Relaxed point defects in AlSc3Zn2N (Fd-3m)

Each is one defect in a periodic cell, named by the atoms that it adds and removes. Nearby atoms may have rearranged, and its site needn't be the most stable one. Unless it was free, the lattice is the bulk crystal's, which may come from another functional.

One interstitial He atom (Al8HeN8Sc24Zn16), relaxed in PBEsol with the lattice free:
57
Lattice="-5.9867 -0.0002 5.9867 5.9869 0 5.9869 0.0002 11.9828 -0.0002" pbc="T T T"
Sc -0.706 7.473 1.48
Sc -1.478 10.467 2.247
Zn 0.536 0.508 2.458
Al 0.019 2.993 2.975
Al -2.971 5.985 2.982
N 0.015 8.978 2.979
Zn -2.466 3.494 3.487
Zn -0.502 5.457 3.495
Sc 1.514 7.473 3.699
Sc -1.48 0.724 4.474
Sc 2.281 4.478 4.471
Sc -1.48 8.246 4.473
Sc -3.706 10.467 4.475
Sc 0.746 10.467 4.472
Sc 1.513 1.482 5.116
Sc -4.473 7.472 5.247
Zn -0.494 3.494 5.46
Zn -2.458 5.457 5.451
Zn 3.521 11.451 5.459
N 0.064 0.034 6.018
N 2.962 2.929 6.018
Al -2.978 2.993 5.972
Al 0.012 5.985 5.965
N -2.974 8.978 5.968
Al 3.015 8.96 5.965
Al -5.968 11.952 5.972
Zn -3.496 0.507 6.489
Zn -5.451 2.454 6.489
Zn 2.491 6.494 6.49
Zn 0.537 8.451 6.49
Sc 4.509 4.478 6.699
Sc -1.482 10.467 6.699
Sc -0.838 1.481 7.467
He 1.513 1.481 7.467
Sc 3.865 1.482 7.467
Sc 1.514 3.841 7.467
Sc -4.473 5.256 7.467
Sc -2.253 7.472 7.467
Sc -4.473 9.688 7.467
Sc 1.513 11.104 7.467
Sc -1.481 4.477 8.234
Zn -3.496 2.454 8.444
Zn 0.537 6.494 8.443
Zn 2.491 8.451 8.444
N 2.963 0.034 8.916
N 0.063 2.929 8.917
N -2.974 5.967 8.965
Al 0.012 8.96 8.969
Al -2.978 11.952 8.961
Zn -2.458 9.488 9.482
Zn -0.494 11.45 9.474
Sc 1.514 1.481 9.818
Sc -1.479 2.237 10.46
Sc 0.747 4.477 10.461
Sc -1.479 6.698 10.46
Zn -0.502 9.488 11.438
N 0.015 5.967 11.954
